Relaxed surfaces of CdNi2O4 (I41/amd)

Miller indices refer to the conventional cell with roughly a = 5.7 Å, c = 9.4 Å. A slab's termination, or an adsorbate's site, needn't be the most stable one. Unless it was free, the lattice is the bulk crystal's, which may come from another functional.

A (001) slab (6 Cd, 12 Ni and 24 O atoms, net moment 0.7 μB), relaxed in r2SCAN with the first 14 atoms held:
42
Lattice="5.7091 0 0 0 5.7091 0 0 0 27.4429" pbc="T T F"
O 2.855 3.055 11.864
O 2.855 5.509 11.864
Ni 1.427 4.282 12.074
Ni 4.282 4.282 12.074
O 0 3.055 12.283
O 0 5.509 12.283
Cd 2.855 1.427 13.242
O 1.227 4.282 14.201
O 4.482 4.282 14.201
Ni 0 0 14.41
Ni 0 2.855 14.41
O 1.227 1.427 14.62
O 4.482 1.427 14.62
Cd 2.855 4.282 15.579
O 0 2.472 7.303
O 0 0.228 7.383
Ni 1.43 1.351 7.661
Ni 4.279 1.351 7.661
O 2.855 2.573 7.742
O 2.855 0.094 7.935
Cd 0 4.179 8.472
O 1.651 1.409 9.673
O 4.058 1.409 9.673
Ni 2.855 2.861 9.765
Ni 2.855 5.69 9.812
O 1.625 4.286 9.952
O 4.084 4.286 9.952
Cd 0 1.426 10.971
O 0 0.217 16.492
O 0 2.688 16.583
Ni 1.419 1.425 16.751
Ni 4.29 1.425 16.751
O 2.855 0.167 16.979
O 2.855 2.631 16.979
Cd 0 4.452 17.93
O 1.583 1.29 18.945
O 4.126 1.29 18.945
Ni 2.855 2.659 18.986
Ni 2.855 5.488 18.99
O 1.599 3.976 19.36
O 4.11 3.976 19.36
Cd 0 2.395 19.865

A (001) slab (12 Cd, 24 Ni and 48 O atoms), relaxed in r2SCAN:
84
Lattice="8.0739 0 0 0 8.0739 0 0 0 28.4016" pbc="T T F"
Cd 7.75 7.743 7.64
O 7.804 1.964 8.128
O 1.972 7.796 8.125
O 6.244 3.746 8.188
O 3.754 6.235 8.188
O 5.811 0.077 8.473
Ni 5.952 1.957 8.47
Ni 8.056 3.891 8.468
O 0.086 5.803 8.475
Ni 1.965 5.944 8.47
Ni 3.899 8.047 8.468
O 4.077 1.841 8.577
O 1.85 4.07 8.577
Cd 5.016 5.008 9.341
Cd 1.177 1.166 9.531
O 4.141 0.12 10.475
O 5.904 1.822 10.47
O 0.132 4.133 10.475
O 1.834 5.897 10.472
Ni 8.037 6.027 10.646
Ni 6.035 8.025 10.647
Ni 4.04 2.021 10.674
Ni 2.031 4.032 10.674
O 6.168 6.156 10.833
O 7.922 7.914 10.768
O 3.92 3.909 10.884
O 2.199 2.191 10.978
Cd 7.035 2.994 11.849
Cd 3.013 7.017 11.857
O 3.917 2.169 12.845
O 2.181 3.903 12.849
O 7.94 6.198 12.759
O 6.21 7.927 12.761
Ni 0.008 0.001 12.982
Ni 2.035 2.028 13.048
Ni 4.057 4.036 13.022
Ni 6.068 6.047 12.985
O 1.88 0.143 13.207
O 0.145 1.876 13.227
O 5.939 4.174 13.227
O 4.203 5.909 13.218
Cd 5.097 1.005 14.179
Cd 0.967 5.042 14.179
O 0.146 0.131 15.131
O 4.204 4.172 15.142
O 5.94 5.907 15.13
O 1.881 1.864 15.151
Ni 4.059 6.045 15.336
Ni 2.037 8.053 15.31
Ni 0.01 2.007 15.376
Ni 6.069 4.034 15.373
O 2.183 6.178 15.51
O 3.918 7.912 15.512
O 6.211 2.155 15.598
O 7.942 3.884 15.599
Cd 3.015 3.063 16.501
Cd 7.038 7.085 16.51
O 2.203 7.89 17.38
O 6.172 3.926 17.526
O 3.925 6.174 17.475
O 7.926 2.168 17.589
Ni 6.04 2.056 17.712
Ni 8.041 4.055 17.712
Ni 2.036 6.05 17.684
Ni 4.045 8.061 17.685
O 5.91 0.186 17.889
O 4.146 1.887 17.882
O 1.838 4.186 17.886
O 0.136 5.948 17.885
Cd 1.181 0.843 18.826
Cd 5.022 5.076 19.018
O 4.084 0.167 19.782
O 1.856 6.012 19.78
Ni 5.959 0.052 19.889
O 5.817 1.931 19.884
Ni 3.906 2.035 19.891
Ni 1.972 4.137 19.888
O 0.093 4.278 19.885
Ni 8.063 6.191 19.891
O 7.811 0.045 20.233
O 1.979 2.285 20.232
O 3.761 3.846 20.169
O 6.251 6.337 20.171
Cd 7.757 2.34 20.721

A (103) slab (8 Cd, 16 Ni and 32 O atoms, net moment 0.6 μB), relaxed in r2SCAN with the first 24 atoms held:
56
Lattice="5.7091 0 0 -2.8545 9.7561 0 0 0 24.8206" pbc="T T F"
O 1.427 3.417 10.389
Cd -1.427 5.305 10.451
Ni 0 2.239 10.793
Ni 2.855 2.239 10.793
Ni 1.427 7.117 10.793
Cd -1.427 8.93 11.135
O 4.282 1.061 11.197
O 1.427 1.262 11.565
O 0.2 5.965 11.661
O 2.654 5.965 11.661
Ni 1.427 4.612 12.16
O 0.2 3.258 12.66
O 2.654 3.258 12.66
O 1.427 7.961 12.756
O -1.427 8.162 13.124
Cd 4.282 0.293 13.186
Ni 1.427 2.106 13.528
Ni 0 6.984 13.528
Ni 2.855 6.984 13.528
Cd 4.282 3.918 13.87
O 1.427 5.806 13.932
O -1.427 6.007 14.3
O 0.2 0.954 14.396
O 2.654 0.954 14.396
O -0.028 2.92 7.292
O 2.883 2.92 7.292
Cd 1.427 1.117 7.474
O -1.427 8.631 7.57
O 1.427 8.779 7.886
Ni 4.282 2.284 8.184
Cd 1.427 4.278 8.207
Ni -0.026 7.592 8.209
Ni 2.88 7.592 8.209
O -1.427 6.426 8.513
O 1.427 6.399 8.688
O -0.183 1.144 9.056
O 3.038 1.144 9.056
Ni 1.427 9.657 9.548
O 4.282 3.219 10.02
O 0.228 8.301 10.04
O 2.627 8.301 10.04
Ni -1.427 9.358 14.922
O -0.173 8.014 15.387
O 3.027 8.014 15.387
O 1.427 2.889 15.635
O 4.282 3.053 15.948
Cd 1.427 5.042 15.938
Ni -1.427 6.856 16.14
Ni 0.01 1.785 16.224
Ni 2.844 1.785 16.224
O 1.427 0.661 16.7
Cd 1.427 8.546 16.69
O 4.282 0.874 16.998
O -0.196 5.856 17.069
O 3.051 5.856 17.069
Ni 4.282 4.453 17.177

A (110) slab (6 Cd, 12 Ni and 24 O atoms), relaxed in r2SCAN with the first 14 atoms held:
42
Lattice="6.1759 0 0 -0.8984 6.1102 0 0 0 25.623" pbc="T T F"
Cd -0.674 4.583 11.227
O 3.022 0.244 12.095
O 2.705 2.811 12.095
Ni 1.319 1.528 12.236
Ni 4.407 1.528 12.236
O 6.11 0.244 12.378
O -0.383 2.811 12.378
Cd 2.414 4.583 13.245
O 4.658 1.498 14.113
O 1.068 1.558 14.113
Ni 0 0 14.255
Ni -0.449 3.055 14.255
O 0.619 4.613 14.396
O 4.209 4.553 14.396
Cd 2.074 1.357 7.666
O -0.39 5.889 7.913
O -0.454 3.402 8.005
Ni 0.946 4.569 8.225
Ni 4.15 4.585 8.235
O 2.419 3.318 8.254
O 2.405 5.843 8.296
Cd 5.827 1.53 9.108
O 3.692 4.581 10.139
Ni 2.596 3.071 10.217
O 1.185 4.564 10.186
Ni 2.241 6.082 10.235
O 1.518 1.525 10.316
O 4.136 1.555 10.345
Cd 2.858 1.416 15.262
O -0.849 5.911 16.133
O 2.657 3.293 16.198
O 5.554 3.344 16.17
Ni 0.937 4.494 16.245
Ni 3.996 4.577 16.241
O 2.45 5.679 16.198
Cd -0.218 1.536 17.531
O 1.794 1.332 18.145
Ni 2.719 2.971 18.13
O 1.275 4.363 18.064
O 3.699 4.643 18.099
Ni 2.247 6.044 18.142
O 4.035 1.582 18.388

A (211) slab (10 Cd, 20 Ni and 40 O atoms, net moment 1 μB), relaxed in r2SCAN with the first 27 atoms held:
70
Lattice="6.1759 0 0 -1.7404 10.015 0 0 0 26.6706" pbc="T T F"
O 5.24 3.913 11.033
O 4.184 9.117 11.119
O 1.599 9.172 11.143
Ni 4.857 0.584 11.618
O 0.198 2.012 12.092
O 3.788 2.067 12.116
O 2.733 7.27 12.202
Cd 2.442 5.185 12.541
O -0.355 7.156 12.461
Ni 5.306 3.38 12.849
Ni 1.348 8.388 12.849
Ni 4.436 8.388 12.849
Cd 1.993 1.575 13.157
O 3.05 9.619 13.237
O -0.038 9.505 13.496
O 0.647 4.694 13.582
O 4.238 4.749 13.606
Ni -0.421 6.176 14.081
O 1.096 7.604 14.555
O 4.687 7.659 14.579
O 5.372 2.847 14.665
O 2.284 2.733 14.924
Cd 5.081 0.762 15.004
Ni 0.898 3.965 15.312
Ni 3.986 3.965 15.312
Ni 0.028 8.972 15.312
Cd 2.892 7.167 15.62
O 0.051 1.986 7.199
O -0.87 6.072 7.373
Cd 5.178 3.934 7.51
O 2.38 6.007 7.616
Ni 1.655 2.526 8.023
Ni 0.723 7.092 7.963
Ni 3.921 7.137 7.988
Cd 5.418 0.271 8.151
O -0.813 8.355 8.216
O 3.293 3.543 8.616
O 2.625 8.416 8.571
O 0.762 4.009 8.896
Ni 2.27 5.078 9.233
O 1.802 1.679 9.78
O 3.633 6.309 9.776
O 1.214 6.522 9.784
O 4.925 1.512 9.967
Cd -0.157 9.521 9.963
Ni 3.558 2.759 10.357
Ni 0.473 2.856 10.43
Ni 2.665 7.818 10.408
Cd -0.632 5.982 10.682
O 2.237 4.008 10.807
O -0.448 5.238 15.738
O 3.201 0.251 15.884
O 2.606 5.059 15.862
O 0.65 0.312 16.141
Ni 2.218 1.726 16.545
O 3.773 3.076 16.975
O 1.169 3.302 17.134
O 0.178 8.43 17.106
O 2.914 8.206 17.43
Ni 2.703 4.413 17.73
Ni 1.699 9.549 17.742
Cd -0.141 6.265 17.758
Ni -1.377 9.292 17.762
Cd 5.598 2.303 17.887
O 2.214 0.836 18.137
O 5.044 0.334 18.361
O 4.135 5.286 18.517
O 1.812 5.795 18.52
Ni 3.302 6.89 18.647
O 4.744 7.878 18.999

A (103) slab (16 Cd, 32 Ni and 64 O atoms), relaxed in r2SCAN:
112
Lattice="10.1651 0 0 3.2064 10.9587 0 0 0 25.3203" pbc="T T F"
Ni 5.615 2.758 7.648
O 4.688 4.347 7.847
O 4.805 7.551 7.823
O 5.59 10.21 7.81
O 3.968 1.936 7.881
Cd 1.099 1.04 8.028
O 9.187 1.708 7.968
O 10.084 4.451 8.103
Cd 2.795 6.744 8.086
O 10.861 7.247 8.063
Ni 8.623 3.409 8.548
O 11.818 9.897 8.503
Ni 9.441 6.15 8.595
Ni 7.835 0.649 8.685
Ni 3.33 3.452 8.726
Cd 5.936 5.96 8.698
O 7.027 2.358 8.794
Ni 10.258 8.853 8.753
Ni 4.601 9.067 8.825
Cd 7.362 10.898 8.791
O 8.708 7.857 8.904
O 7.912 5.112 9.037
O 9.491 10.559 9.18
O 1.816 2.6 9.423
O 2.533 5.001 9.42
O 3.944 10.58 9.715
O 3.286 8.142 9.84
Ni 11.053 4.154 9.873
Ni 12.577 9.735 10.228
O 9.365 3.369 10.405
O 10.085 5.681 10.413
O 4.124 3.203 10.543
O 8.352 0.334 10.604
O 5.632 8.811 10.64
O 10.922 8.931 10.669
Cd 6.17 2.636 10.804
O 5.161 5.864 10.8
Cd 7.719 8.173 10.786
O 3.44 0.428 10.921
Ni 3.619 4.875 11.246
Ni 8.605 4.876 11.23
Ni 2.756 2.154 11.314
Ni 4.362 7.654 11.372
Ni 5.084 10.447 11.414
Ni 10.094 10.423 11.397
Cd 11.295 7.013 11.496
Cd 9.57 1.705 11.71
O 2.066 3.868 11.686
O 3.444 9.543 11.84
O 7.848 6.406 12.023
O 3.095 6.496 12.034
O 1.394 1.143 12.148
O 7.152 4.036 12.079
O 6.099 0.967 12.16
O 8.652 9.514 12.261
Ni 6.233 5.618 12.569
Ni 4.512 0.161 12.751
O 5.299 7.224 13.06
O 3.593 1.742 13.241
O 9.351 4.636 13.173
O 4.646 4.812 13.16
O 10.857 10.242 13.286
O 6.104 10.332 13.298
O 10.508 7.194 13.48
O 8.679 1.911 13.634
Cd 11.34 4.074 13.61
Cd 12.822 9.724 13.824
Ni 3.858 6.315 13.923
Ni 8.867 6.291 13.906
Ni 9.59 9.084 13.949
Ni 7.989 3.624 14.006
Ni 2.14 0.902 14.09
Ni 7.126 0.903 14.074
O 7.305 5.35 14.399
Cd 4.575 3.143 14.517
Cd 6.233 8.565 14.534
O 8.791 10.873 14.52
O 2.393 5.445 14.717
O 3.029 7.807 14.651
O 8.319 7.926 14.68
O 6.621 2.576 14.778
O 0.66 0.098 14.907
O 1.381 2.409 14.915
Ni 11.539 7.002 15.092
Ni 9.857 1.625 15.448
O 10.665 8.596 15.48
O 10.007 6.157 15.606
O 8.212 0.778 15.901
O 8.929 3.179 15.897
O 4.461 6.178 16.14
O 2.833 0.667 16.283
O 5.243 8.88 16.416
O 3.719 3.42 16.526
Cd 6.589 5.839 16.529
Ni 9.35 7.671 16.495
Ni 7.415 2.326 16.594
Ni 2.91 5.129 16.635
Ni 3.693 7.885 16.567
Cd 8.015 10.777 16.622
Ni 4.51 10.587 16.726
Ni 2.122 2.369 16.772
O 2.134 6.84 16.818
O 0.661 1.328 17.217
Cd 11.157 9.993 17.235
Cd 9.647 4.739 17.293
O 3.091 9.49 17.258
O 6.777 3.843 17.439
O 1.559 4.071 17.352
O 6.057 1.432 17.474
O 8.362 6.527 17.51
O 9.147 9.187 17.497
Ni 5.13 3.02 17.673
